Relaxed structures: I4/mmm La2O2Te(103) on F-43m AlSb(110)

3 cells of La2O2Te(103) on 4 of AlSb(110), with [33-1] along [1-1-1]; the film is strained by −0.1% and −3.0% in the plane and +1.6% along its normal. The learned potential PET-MAD placed the film on the substrate, for up to three pairs of terminations. DFT then relaxed up to 6 Å on each side of the interface, with the rest of the substrate held and the rest of the film rigid, and the same atoms of each slab alone.

The interface (44 Al, 42 La, 42 O, 44 Sb and 21 Te atoms), relaxed in r2SCAN+rVV10:
193
Lattice="8.7189 6.1652 0 -8.7189 6.1652 0 0 0 57.6" pbc="T T F"
Sb -2.184 1.735 6.911
Sb 2.175 1.735 6.911
Sb -2.184 7.9 6.911
Sb 2.175 7.9 6.911
Al -0.007 0.486 7.721
Al -4.366 6.652 7.721
Al -0.007 6.652 7.721
Al 4.353 6.652 7.721
Al -2.177 3.056 9.239
Al 2.182 3.056 9.239
Al -2.177 9.221 9.239
Al 2.182 9.221 9.239
Sb -4.357 4.606 9.378
Sb 0.002 4.606 9.378
Sb 4.361 4.606 9.378
Sb 0.002 10.772 9.378
Al -0.001 0.021 11.537
Sb -2.178 1.57 11.492
Sb 2.181 1.571 11.492
Al -4.36 6.186 11.537
Al -0.001 6.186 11.537
Al 4.359 6.186 11.537
Sb -2.178 7.736 11.492
Sb 2.181 7.736 11.492
Al -2.18 3.083 13.694
Al 2.18 3.083 13.694
Sb -4.359 4.624 13.694
Sb 0 4.624 13.694
Sb 4.359 4.624 13.694
Al -2.18 9.248 13.694
Al 2.18 9.248 13.694
Sb 0 10.789 13.694
Al 0 0 15.874
Sb -2.18 1.541 15.874
Sb 2.18 1.541 15.874
Al -4.359 6.165 15.874
Al 0 6.165 15.874
Al 4.359 6.165 15.874
Sb -2.18 7.706 15.874
Sb 2.18 7.707 15.874
Al -2.18 3.083 18.054
Al 2.18 3.083 18.054
Sb -4.359 4.624 18.054
Sb 0 4.624 18.054
Sb 4.359 4.624 18.054
Al -2.18 9.248 18.054
Al 2.18 9.248 18.054
Sb 0 10.789 18.054
Al 0 0 20.233
Sb -2.18 1.541 20.233
Sb 2.18 1.541 20.233
Al -4.359 6.165 20.233
Al 0 6.165 20.233
Al 4.359 6.165 20.233
Sb -2.18 7.706 20.233
Sb 2.18 7.707 20.233
Al -2.18 3.083 22.413
Al 2.18 3.083 22.413
Sb -4.359 4.624 22.413
Sb 0 4.624 22.413
Sb 4.359 4.624 22.413
Al -2.18 9.248 22.413
Al 2.18 9.248 22.413
Sb 0 10.789 22.413
Sb -6.539 7.619 24.48
Sb 6.54 7.67 24.534
Al -4.352 6.133 24.63
Al -0.007 6.197 24.567
Al 4.375 6.156 24.601
Sb -2.183 7.711 24.588
Sb 2.184 7.715 24.593
Al -0.015 12.264 24.683
Al 2.244 3.176 26.447
Al -2.269 3.098 26.629
Sb -0.023 4.514 26.626
Sb 4.482 4.587 26.768
Al -2.081 9.154 26.825
Al 2.094 9.211 26.802
Sb -4.456 4.617 26.872
Sb -0.009 10.853 27.025
Sb 2.239 1.912 28.682
Al -4.41 6.501 28.831
Sb -2.291 1.823 28.911
Al 0.161 5.743 28.938
Al 4.332 6.21 28.888
Sb -1.978 7.456 28.913
Sb 2.113 7.585 28.874
Al 0.041 0.498 28.997
O 0.202 4.931 30.57
O 0.202 0.38 30.8
Te 4.035 4.859 31.352
O 0.288 8.98 31.426
La 1.13 2.835 31.533
La -2.058 4.811 31.704
La -1.976 8.922 31.84
Te -4.811 6.771 31.877
La 6.696 6.845 31.866
La 1.185 6.993 31.877
La 1.166 10.913 32.006
Te 3.982 8.926 32.166
O -0.971 2.783 32.452
O -1.09 6.788 32.566
O -1.11 11.001 32.682
O -2.409 4.78 34.08
O 6.305 6.872 34.185
O -2.463 8.886 34.158
Te 1.307 4.771 34.649
Te -7.49 6.85 34.843
La -1.533 2.767 34.883
La -4.678 4.766 34.856
La -1.556 6.823 34.901
La 4.042 6.887 34.87
La -4.697 8.869 34.863
Te 1.201 8.886 34.994
La -1.565 10.952 34.992
O 4.885 4.781 35.646
O -3.754 2.743 35.715
O -3.8 6.837 35.669
O 3.534 2.73 37.186
O -5.185 4.785 37.186
O 3.534 6.84 37.186
La 1.29 2.739 37.893
Te -1.514 4.789 37.938
La 1.29 6.849 37.893
Te 7.205 6.844 37.938
Te -1.514 8.899 37.938
La 1.29 10.959 37.893
La 4.407 4.782 37.997
La -4.312 6.837 37.997
La 4.407 8.892 37.997
O 2.158 4.786 38.704
O -6.56 6.841 38.704
O 2.158 8.896 38.704
O 0.795 2.73 40.223
O 0.795 6.84 40.223
O 0.795 10.95 40.223
La -1.449 2.739 40.931
La -1.449 6.849 40.931
La -1.449 10.959 40.931
Te -4.253 4.789 40.976
La 1.668 4.782 41.034
La -7.051 6.837 41.034
Te 4.466 6.844 40.976
Te -4.253 8.899 40.976
La 1.668 8.892 41.034
O -0.581 0.676 41.742
O -0.581 4.786 41.742
O -0.581 8.896 41.742
O -1.944 2.73 43.26
O -1.944 6.84 43.26
O -1.944 10.95 43.26
Te 1.727 2.734 44.013
La 4.531 4.794 43.968
La -4.188 6.849 43.968
Te 1.727 6.844 44.013
La 4.531 8.904 43.968
Te 1.727 10.954 44.013
La -1.072 4.782 44.072
La 7.647 6.837 44.072
La -1.072 8.892 44.072
O -3.32 4.786 44.779
O 5.399 6.841 44.779
O -3.32 8.896 44.779
O 4.05 4.789 46.279
O -4.668 6.844 46.279
O 4.051 8.899 46.279
La 1.811 4.79 46.937
La -6.907 6.845 46.937
La 1.811 8.9 46.937
Te -0.989 2.731 47.064
La -3.77 4.789 47.116
Te -0.989 6.841 47.064
La 4.949 6.844 47.116
La -3.77 8.899 47.116
Te -0.989 10.951 47.064
O 2.666 2.733 47.762
O -6.053 4.789 47.762
O 2.666 6.844 47.762
O 1.357 4.79 49.291
O -7.362 6.845 49.291
O 1.357 8.9 49.291
La 2.264 2.734 50.036
La -6.454 4.789 50.036
La 2.264 6.845 50.036
La -0.844 0.684 50.053
Te -3.722 2.739 50.053
La -0.844 4.795 50.053
Te 4.997 4.794 50.053
Te -3.722 6.849 50.053
La -0.844 8.905 50.053
O 0.027 2.734 50.756
O 0.027 6.844 50.756
O 0.027 10.954 50.756

The strained slab of I4/mmm La2O2Te(103) alone (42 La, 42 O and 21 Te atoms), relaxed in r2SCAN+rVV10:
105
Lattice="8.7189 6.1652 0 -8.7189 6.1652 0 0 0 33.6" pbc="T T F"
O 0.278 0.651 6.985
O 0.278 4.762 6.985
O 0.279 8.872 6.985
La 1.159 2.709 7.685
La -1.954 4.763 7.727
Te 4.027 4.763 7.714
Te -4.692 6.817 7.714
La 1.159 6.82 7.685
La 6.764 6.817 7.727
La -1.955 8.873 7.728
Te 4.027 8.873 7.714
La 1.159 10.929 7.685
O -1.046 2.707 8.459
O -1.046 6.817 8.459
O -1.046 10.927 8.459
O -2.371 4.761 10.005
O 6.348 6.816 10.005
O -2.371 8.872 10.004
La -4.657 4.761 10.659
Te 1.271 4.761 10.698
Te -7.447 6.815 10.698
La 4.062 6.816 10.659
La -4.657 8.871 10.659
Te 1.271 8.871 10.698
La -1.514 2.707 10.82
La -1.514 6.817 10.82
La -1.514 10.927 10.82
O -3.762 2.706 11.501
O 4.957 4.761 11.501
O -3.762 6.816 11.501
O 3.589 2.706 13.006
O -5.13 4.761 13.006
O 3.589 6.816 13.006
La 1.346 2.715 13.714
La 1.346 6.825 13.714
La 1.346 10.935 13.714
Te -1.458 4.764 13.759
La 4.462 4.758 13.817
La -4.257 6.813 13.817
Te 7.261 6.82 13.759
Te -1.458 8.875 13.759
La 4.462 8.868 13.817
O 2.214 4.762 14.525
O -6.505 6.817 14.525
O 2.214 8.872 14.525
O 0.85 2.706 16.043
O 0.85 6.816 16.043
O 0.85 10.926 16.043
La -1.393 2.715 16.751
Te -4.197 4.764 16.796
La -1.393 6.825 16.751
Te 4.521 6.82 16.796
Te -4.197 8.875 16.796
La -1.393 10.935 16.751
La 1.723 4.758 16.855
La -6.996 6.813 16.855
La 1.723 8.868 16.855
O -0.526 0.652 17.562
O -0.526 4.762 17.562
O -0.526 8.872 17.562
O -1.889 2.706 19.081
O -1.889 6.816 19.081
O -1.889 10.926 19.081
Te 1.782 2.709 19.833
La 4.586 4.77 19.788
La -4.133 6.825 19.788
Te 1.782 6.82 19.833
La 4.586 8.88 19.788
Te 1.782 10.93 19.833
La -1.016 4.758 19.892
La 7.702 6.813 19.892
La -1.016 8.868 19.892
O -3.265 4.762 20.599
O 5.454 6.817 20.599
O -3.265 8.872 20.599
O 4.106 4.765 22.1
O -4.613 6.82 22.1
O 4.106 8.875 22.1
La 1.867 4.766 22.758
La -6.852 6.821 22.758
La 1.867 8.876 22.758
Te -0.934 2.707 22.884
La -3.715 4.765 22.936
Te -0.934 6.817 22.884
La 5.004 6.82 22.936
La -3.715 8.875 22.936
Te -0.934 10.927 22.884
O 2.721 2.709 23.582
O -5.998 4.764 23.582
O 2.721 6.819 23.582
O 1.412 4.766 25.112
O -7.307 6.821 25.112
O 1.412 8.876 25.112
La -0.789 0.66 25.873
Te -3.667 2.715 25.873
La 2.32 2.71 25.856
La -6.399 4.765 25.856
La -0.789 4.77 25.873
Te 5.052 4.77 25.873
Te -3.667 6.825 25.873
La 2.32 6.82 25.856
La -0.789 8.88 25.873
O 0.082 2.709 26.576
O 0.082 6.82 26.576
O 0.082 10.93 26.576
